Relaxed structures: Amm2 BaTiO3(100) on Fm-3m CaF2(110)

4 cells of BaTiO3(100) on 3 of CaF2(110), with [010] along [001]; the film is strained by +1.3% and −4.3% in the plane and +1.4% along its normal. The learned potential PET-MAD placed the film on the substrate, for up to three pairs of terminations. DFT then relaxed up to 6 Å on each side of the interface, with the rest of the substrate held and the rest of the film rigid, and the same atoms of each slab alone.

The interface (20 Ba, 30 Ca, 60 F, 60 O and 20 Ti atoms), relaxed in r2SCAN+rVV10:
190
Lattice="0 5.4269 0 -11.5121 0 0 0 0 51.2" pbc="T T F"
F -11.509 1.426 6.748
F -7.672 1.426 6.748
F -3.835 1.426 6.748
F -11.509 4 6.756
F -7.671 4 6.756
F -3.834 4 6.756
Ca -9.591 2.713 6.936
Ca -5.753 2.713 6.936
Ca -1.916 2.713 6.936
Ca -11.511 0 8.607
Ca -7.673 0 8.607
Ca -3.836 0 8.607
F -9.591 1.349 8.71
F -5.754 1.349 8.71
F -1.917 1.349 8.71
F -9.591 4.078 8.712
F -5.754 4.078 8.712
F -1.916 4.078 8.712
F -11.511 1.355 10.594
F -7.673 1.355 10.594
F -3.836 1.355 10.594
Ca -9.593 2.713 10.63
Ca -5.755 2.713 10.63
Ca -1.918 2.713 10.63
F -7.674 4.071 10.595
F -3.836 4.071 10.595
F 0.001 4.071 10.595
Ca -7.675 0 12.524
Ca -3.837 0 12.524
Ca 0 0 12.524
F -9.593 1.357 12.524
F -5.756 1.357 12.524
F -1.919 1.357 12.524
F -9.593 4.07 12.524
F -5.756 4.07 12.524
F -1.919 4.07 12.524
F -7.675 1.357 14.442
F -3.837 1.357 14.442
F 0 1.357 14.442
Ca -9.593 2.713 14.442
Ca -5.756 2.713 14.442
Ca -1.919 2.713 14.442
F -7.675 4.07 14.442
F -3.837 4.07 14.442
F 0 4.07 14.442
Ca -7.675 0 16.361
Ca -3.837 0 16.361
Ca 0 0 16.361
F -9.593 1.357 16.361
F -5.756 1.357 16.361
F -1.919 1.357 16.361
F -9.593 4.07 16.361
F -5.756 4.07 16.361
F -1.919 4.07 16.361
F -7.675 1.357 18.28
F -3.837 1.357 18.28
F 0 1.357 18.28
Ca -9.593 2.713 18.28
Ca -5.756 2.713 18.28
Ca -1.919 2.713 18.28
F -7.675 4.07 18.28
F -3.837 4.07 18.28
F 0 4.07 18.28
Ca -11.493 0.014 20.176
Ca -7.674 0.013 20.216
F -5.737 1.334 20.195
F -9.682 1.388 20.183
F -1.846 1.374 20.21
F -5.822 4.042 20.198
F -9.541 4.075 20.246
F -1.922 4.097 20.187
Ca -3.856 5.419 20.181
F -7.819 1.4 21.953
F -3.717 1.415 22.034
F -3.951 4.074 22.035
Ca -5.781 2.612 22.142
Ca -1.925 2.794 22.099
F -11.482 4.12 22.056
Ca -9.552 2.775 22.172
F -11.442 1.447 22.298
F -7.631 4.037 22.315
F -5.827 0.916 23.563
F -2.012 4.232 23.767
Ca -3.822 0.103 23.885
Ca -0.253 0.009 23.967
F -2.003 1.503 24.271
F -9.938 4.182 24.28
F -5.332 3.9 24.416
Ca -7.495 4.973 24.352
F -8.219 1.672 24.575
O -3.671 0.047 26.207
O -0.616 0.173 26.236
O -6.561 0.181 26.361
Ti -1.846 1.604 26.386
O -3.528 2.792 26.395
O -0.61 2.887 26.355
Ti -4.815 4.067 26.439
O -9.291 0.143 26.506
Ti -7.729 1.602 26.502
O -6.464 2.891 26.521
O -9.276 2.885 26.643
Ti -10.471 4.214 26.555
Ba -4.865 1.44 28.314
O -2.02 1.491 28.3
Ba -2.007 4.247 28.308
Ba -10.652 1.508 28.417
O -4.911 4.194 28.386
O -10.754 4.251 28.438
Ba -7.725 4.259 28.432
O -7.803 1.514 28.493
O -9.289 0.147 30.443
O -3.51 0.138 30.402
O -6.373 0.159 30.438
O -0.663 0.164 30.431
Ti -7.662 1.517 30.421
Ti -1.938 1.511 30.447
O -9.289 2.883 30.433
O -6.375 2.866 30.441
O -3.513 2.857 30.401
O -0.667 2.859 30.416
Ti -4.8 4.207 30.425
Ti -10.562 4.229 30.454
Ba -10.629 1.513 32.428
O -7.81 1.506 32.428
Ba -4.873 1.513 32.428
O -2.054 1.506 32.428
O -10.688 4.22 32.428
Ba -7.751 4.226 32.428
O -4.932 4.22 32.428
Ba -1.995 4.226 32.428
O -9.291 0.144 34.441
O -6.403 0.147 34.441
O -3.535 0.144 34.441
O -0.647 0.147 34.441
Ti -7.67 1.519 34.441
Ti -1.914 1.519 34.441
O -9.281 2.861 34.441
O -6.413 2.857 34.441
O -3.525 2.861 34.441
O -0.657 2.857 34.441
Ti -10.548 4.233 34.441
Ti -4.792 4.233 34.441
Ba -10.629 1.513 36.454
O -7.81 1.506 36.455
Ba -4.873 1.513 36.454
O -2.054 1.506 36.455
O -10.688 4.22 36.455
Ba -7.751 4.226 36.454
O -4.932 4.22 36.455
Ba -1.995 4.226 36.454
O -9.291 0.144 38.467
O -6.403 0.147 38.468
O -3.535 0.144 38.467
O -0.647 0.147 38.468
Ti -7.67 1.519 38.467
Ti -1.914 1.519 38.467
O -9.281 2.861 38.468
O -6.413 2.857 38.467
O -3.525 2.861 38.468
O -0.657 2.857 38.467
Ti -10.548 4.233 38.467
Ti -4.792 4.233 38.467
Ba -10.634 1.509 40.457
O -7.808 1.507 40.46
Ba -4.878 1.509 40.457
O -2.052 1.507 40.46
O -10.686 4.22 40.46
Ba -7.756 4.223 40.457
O -4.93 4.22 40.46
Ba -2 4.223 40.457
O -9.25 0.149 42.512
O -3.494 0.149 42.512
O -6.375 0.154 42.511
O -0.619 0.154 42.511
Ti -7.734 1.506 42.524
Ti -1.978 1.506 42.524
O -9.253 2.868 42.511
O -6.372 2.862 42.512
O -3.497 2.868 42.511
O -0.616 2.862 42.512
Ti -10.612 4.219 42.524
Ti -4.856 4.219 42.524
Ba -10.63 1.506 44.411
O -7.811 1.508 44.435
Ba -4.874 1.506 44.411
O -2.055 1.508 44.435
O -10.689 4.222 44.435
Ba -7.752 4.22 44.411
O -4.933 4.222 44.435
Ba -1.996 4.22 44.411

The strained slab of Amm2 BaTiO3(100) alone (20 Ba, 60 O and 20 Ti atoms), relaxed in r2SCAN+rVV10:
100
Lattice="0 5.4269 0 -11.5121 0 0 0 0 32" pbc="T T F"
O -9.355 0.155 6.988
O -6.477 0.176 6.987
O -3.599 0.155 6.988
O -0.721 0.177 6.987
O -9.354 2.89 6.987
O -6.477 2.869 6.988
O -3.599 2.89 6.987
O -0.72 2.868 6.987
Ti -7.687 1.522 7.107
Ti -1.931 1.522 7.107
Ti -10.565 4.235 7.107
Ti -4.809 4.236 7.107
Ba -10.654 1.522 8.925
Ba -4.898 1.523 8.925
Ba -7.777 4.236 8.925
Ba -2.02 4.236 8.925
O -7.832 1.522 8.998
O -2.076 1.522 8.998
O -10.71 4.236 8.998
O -4.954 4.236 8.998
O -9.299 0.159 11.012
O -6.42 0.172 11.011
O -3.543 0.159 11.012
O -0.664 0.172 11.011
Ti -7.692 1.523 11.025
Ti -1.936 1.523 11.025
O -9.298 2.886 11.011
O -6.421 2.873 11.012
O -3.542 2.886 11.011
O -0.665 2.873 11.012
Ti -10.57 4.236 11.025
Ti -4.814 4.236 11.025
Ba -10.646 1.525 13.013
O -7.827 1.519 13.013
Ba -4.89 1.525 13.013
O -2.071 1.519 13.013
O -10.706 4.233 13.013
Ba -7.768 4.239 13.013
O -4.949 4.233 13.013
Ba -2.012 4.239 13.013
O -9.309 0.157 15.026
O -6.42 0.16 15.026
O -3.552 0.157 15.026
O -0.664 0.16 15.026
Ti -7.688 1.532 15.025
Ti -1.932 1.532 15.025
O -9.298 2.873 15.026
O -6.43 2.87 15.026
O -3.542 2.873 15.026
O -0.674 2.87 15.026
Ti -10.566 4.245 15.025
Ti -4.81 4.245 15.025
Ba -10.646 1.525 17.039
O -7.827 1.519 17.039
Ba -4.89 1.525 17.039
O -2.071 1.519 17.039
O -10.706 4.233 17.039
Ba -7.768 4.239 17.039
O -4.949 4.233 17.039
Ba -2.012 4.239 17.039
O -9.309 0.157 19.052
O -6.42 0.16 19.052
O -3.552 0.157 19.052
O -0.664 0.16 19.052
Ti -7.688 1.532 19.052
Ti -1.932 1.532 19.052
O -9.298 2.873 19.052
O -6.43 2.87 19.052
O -3.542 2.873 19.052
O -0.674 2.87 19.052
Ti -10.566 4.245 19.052
Ti -4.81 4.245 19.052
Ba -10.652 1.522 21.042
O -7.826 1.52 21.044
Ba -4.896 1.522 21.042
O -2.07 1.52 21.044
O -10.704 4.233 21.044
Ba -7.774 4.236 21.042
O -4.948 4.233 21.044
Ba -2.018 4.236 21.042
O -9.268 0.162 23.096
O -6.392 0.167 23.096
O -3.511 0.162 23.096
O -0.636 0.167 23.096
Ti -7.752 1.519 23.108
Ti -1.996 1.519 23.108
O -9.27 2.881 23.096
O -6.389 2.875 23.096
O -3.514 2.881 23.096
O -0.633 2.875 23.096
Ti -10.63 4.232 23.108
Ti -4.874 4.232 23.108
Ba -10.647 1.519 24.996
O -7.829 1.521 25.019
Ba -4.891 1.519 24.996
O -2.073 1.521 25.019
O -10.707 4.235 25.019
Ba -7.769 4.233 24.996
O -4.951 4.235 25.019
Ba -2.013 4.233 24.996

The interface (20 Ba, 30 Ca, 60 F, 60 O and 20 Ti atoms), relaxed in r2SCAN+rVV10:
190
Lattice="0 5.4269 0 -11.5121 0 0 0 0 51.2" pbc="T T F"
F -11.509 1.426 6.601
F -7.672 1.426 6.601
F -3.835 1.426 6.601
F -11.509 4 6.609
F -7.671 4 6.609
F -3.834 4 6.609
Ca -9.591 2.713 6.789
Ca -5.753 2.713 6.789
Ca -1.916 2.713 6.789
Ca -11.511 0 8.46
Ca -7.673 0 8.46
Ca -3.836 0 8.46
F -9.591 1.349 8.563
F -5.754 1.349 8.563
F -1.917 1.349 8.563
F -9.591 4.078 8.565
F -5.754 4.078 8.565
F -1.916 4.078 8.565
F -11.511 1.355 10.447
F -7.673 1.355 10.447
F -3.836 1.355 10.447
F -7.674 4.071 10.447
F -3.836 4.071 10.447
F 0.001 4.071 10.447
Ca -9.593 2.713 10.482
Ca -5.755 2.713 10.482
Ca -1.918 2.713 10.482
Ca -7.675 0 12.376
Ca -3.837 0 12.376
Ca 0 0 12.376
F -9.593 1.357 12.376
F -5.756 1.357 12.376
F -1.919 1.357 12.376
F -9.593 4.07 12.376
F -5.756 4.07 12.376
F -1.919 4.07 12.376
F -7.675 1.357 14.295
F -3.837 1.357 14.295
F 0 1.357 14.295
Ca -9.593 2.713 14.295
Ca -5.756 2.713 14.295
Ca -1.919 2.713 14.295
F -7.675 4.07 14.295
F -3.837 4.07 14.295
F 0 4.07 14.295
Ca -7.675 0 16.214
Ca -3.837 0 16.214
Ca 0 0 16.214
F -9.593 1.357 16.214
F -5.756 1.357 16.214
F -1.919 1.357 16.214
F -9.593 4.07 16.214
F -5.756 4.07 16.214
F -1.919 4.07 16.214
F -7.675 1.357 18.133
F -3.837 1.357 18.133
F 0 1.357 18.133
Ca -9.593 2.713 18.133
Ca -5.756 2.713 18.133
Ca -1.919 2.713 18.133
F -7.675 4.07 18.133
F -3.837 4.07 18.133
F 0 4.07 18.133
Ca -7.66 0 19.965
Ca -0.032 0 20.044
F -9.614 1.348 20.03
F -9.614 4.08 20.03
Ca -3.817 0 20.083
F -5.728 1.355 20.051
F -1.925 1.368 20.092
F -5.728 4.072 20.051
F -1.925 4.059 20.092
F -7.676 1.387 21.823
F -7.676 4.04 21.824
Ca -9.609 2.714 21.943
F -11.5 1.359 21.983
F -3.847 1.36 22.046
Ca -5.732 2.714 22.02
F -11.499 4.07 21.984
F -3.847 4.069 22.046
Ca -1.928 2.715 22.144
Ca -7.702 0 23.517
Ca -11.392 0.002 23.811
F -9.522 1.347 23.834
F -9.522 4.082 23.835
F -5.869 1.319 23.898
F -5.868 4.11 23.898
Ca -3.932 0.002 23.963
F -1.878 1.272 23.981
F -1.878 4.158 23.981
O -4.308 0.003 26.299
Ba -10.073 2.717 26.427
O -10.342 0.003 26.471
Ba -4.409 2.717 26.501
Ba -7.127 0.005 26.62
Ba -1.586 0.004 26.632
O -7.306 2.716 26.58
O -1.512 2.716 26.652
Ti -10.143 0.006 28.421
O -8.749 1.344 28.43
O -5.848 1.348 28.44
Ti -7.257 2.719 28.437
O -8.748 4.088 28.43
O -5.849 4.083 28.441
O -3.015 1.349 28.494
O -0.095 1.357 28.535
Ti -1.434 2.719 28.468
O -3.015 4.083 28.493
O -0.096 4.075 28.535
Ti -4.328 0.005 28.556
O -10.155 0.002 30.523
Ba -7.289 0.005 30.521
O -4.431 0.002 30.488
Ba -1.462 0.005 30.548
Ba -10.125 2.719 30.515
O -7.298 2.715 30.517
Ba -4.378 2.719 30.524
O -1.569 2.714 30.568
Ti -10.045 0.014 32.528
Ti -4.289 0.014 32.528
O -8.787 1.352 32.528
O -5.899 1.355 32.528
O -3.031 1.352 32.528
O -0.143 1.355 32.528
Ti -7.167 2.727 32.528
Ti -1.411 2.727 32.528
O -8.777 4.069 32.528
O -5.909 4.065 32.528
O -3.021 4.069 32.528
O -0.153 4.065 32.528
O -10.184 0.001 34.541
Ba -7.247 0.007 34.541
O -4.428 0.001 34.541
Ba -1.491 0.007 34.541
Ba -10.125 2.721 34.541
O -7.306 2.715 34.541
Ba -4.369 2.721 34.541
O -1.55 2.715 34.541
Ti -10.045 0.014 36.554
Ti -4.289 0.014 36.554
O -8.787 1.352 36.554
O -5.899 1.355 36.554
O -3.031 1.352 36.554
O -0.143 1.355 36.554
Ti -7.167 2.727 36.554
Ti -1.411 2.727 36.554
O -8.777 4.069 36.554
O -5.909 4.065 36.554
O -3.021 4.069 36.554
O -0.153 4.065 36.554
O -10.184 0.001 38.567
Ba -7.247 0.007 38.567
O -4.428 0.001 38.567
Ba -1.491 0.007 38.567
Ba -10.125 2.721 38.567
O -7.306 2.715 38.567
Ba -4.369 2.721 38.567
O -1.55 2.715 38.567
Ti -10.05 0.005 40.551
Ti -4.294 0.005 40.551
O -8.777 1.353 40.568
O -5.899 1.367 40.568
O -3.021 1.353 40.568
O -0.143 1.367 40.568
Ti -7.172 2.719 40.551
Ti -1.416 2.719 40.551
O -8.777 4.081 40.568
O -5.899 4.066 40.568
O -3.021 4.081 40.568
O -0.143 4.066 40.568
O -10.187 0.003 42.575
Ba -7.252 0.005 42.645
O -4.431 0.003 42.575
Ba -1.496 0.005 42.645
Ba -10.13 2.718 42.645
O -7.309 2.717 42.575
Ba -4.374 2.718 42.645
O -1.553 2.717 42.575
Ti -10.042 0.005 44.472
Ti -4.286 0.005 44.472
Ti -7.164 2.719 44.472
Ti -1.408 2.719 44.472
O -8.833 1.347 44.599
O -3.077 1.347 44.599
O -5.955 1.37 44.599
O -0.199 1.37 44.599
O -8.833 4.084 44.599
O -5.955 4.061 44.599
O -3.077 4.084 44.599
O -0.199 4.061 44.599

The strained slab of Amm2 BaTiO3(100) alone (20 Ba, 60 O and 20 Ti atoms), relaxed in r2SCAN+rVV10:
100
Lattice="0 5.4269 0 -11.5121 0 0 0 0 32" pbc="T T F"
O -10.175 0.004 6.976
Ba -7.254 0.006 7.004
O -4.42 0.004 6.976
Ba -1.501 0.006 7.005
Ba -10.133 2.719 7.004
O -7.299 2.718 6.976
Ba -4.377 2.719 7.004
O -1.543 2.718 6.976
Ti -10.109 0.006 8.889
Ti -4.354 0.006 8.891
O -8.74 1.358 8.904
O -5.861 1.363 8.903
O -2.984 1.359 8.904
O -0.106 1.363 8.903
Ti -7.232 2.72 8.891
Ti -1.476 2.719 8.89
O -8.739 4.077 8.904
O -5.862 4.072 8.904
O -2.983 4.077 8.904
O -0.106 4.072 8.903
O -10.178 0.003 10.947
O -4.421 0.003 10.947
O -7.299 2.717 10.946
O -1.543 2.717 10.947
Ba -7.252 0.007 10.957
Ba -1.494 0.007 10.956
Ba -10.13 2.72 10.956
Ba -4.373 2.72 10.956
Ti -10.043 0.015 12.947
Ti -4.287 0.015 12.947
O -8.785 1.353 12.947
O -5.897 1.357 12.947
O -3.029 1.353 12.947
O -0.141 1.357 12.947
Ti -7.165 2.729 12.947
Ti -1.409 2.729 12.947
O -8.775 4.07 12.947
O -5.907 4.067 12.947
O -3.019 4.07 12.947
O -0.151 4.067 12.947
O -10.182 0.003 14.961
Ba -7.245 0.009 14.961
O -4.426 0.003 14.961
Ba -1.489 0.009 14.961
Ba -10.123 2.722 14.961
O -7.304 2.716 14.961
Ba -4.367 2.722 14.961
O -1.548 2.716 14.961
Ti -10.043 0.015 16.974
Ti -4.287 0.015 16.974
O -8.785 1.353 16.974
O -5.897 1.357 16.974
O -3.029 1.353 16.974
O -0.141 1.357 16.974
Ti -7.165 2.729 16.974
Ti -1.409 2.729 16.974
O -8.775 4.07 16.974
O -5.907 4.067 16.974
O -3.019 4.07 16.974
O -0.151 4.067 16.974
O -10.182 0.003 18.987
Ba -7.245 0.009 18.987
O -4.426 0.003 18.987
Ba -1.489 0.009 18.987
Ba -10.123 2.722 18.987
O -7.304 2.716 18.987
Ba -4.367 2.722 18.987
O -1.548 2.716 18.987
Ti -10.048 0.007 20.971
Ti -4.292 0.007 20.971
O -8.775 1.354 20.987
O -5.897 1.369 20.988
O -3.019 1.354 20.987
O -0.141 1.369 20.988
Ti -7.17 2.72 20.971
Ti -1.414 2.72 20.971
O -8.775 4.082 20.988
O -5.897 4.068 20.987
O -3.019 4.082 20.988
O -0.141 4.068 20.987
O -10.185 0.005 22.995
O -4.429 0.005 22.995
O -7.307 2.718 22.995
O -1.551 2.718 22.995
Ba -7.25 0.006 23.065
Ba -1.494 0.006 23.065
Ba -10.128 2.72 23.065
Ba -4.372 2.72 23.065
Ti -10.04 0.007 24.892
Ti -4.284 0.007 24.892
Ti -7.162 2.72 24.892
Ti -1.406 2.72 24.892
O -8.831 1.349 25.019
O -3.075 1.349 25.019
O -5.953 1.372 25.018
O -0.197 1.372 25.018
O -8.831 4.085 25.018
O -5.953 4.062 25.019
O -3.075 4.085 25.018
O -0.197 4.062 25.019
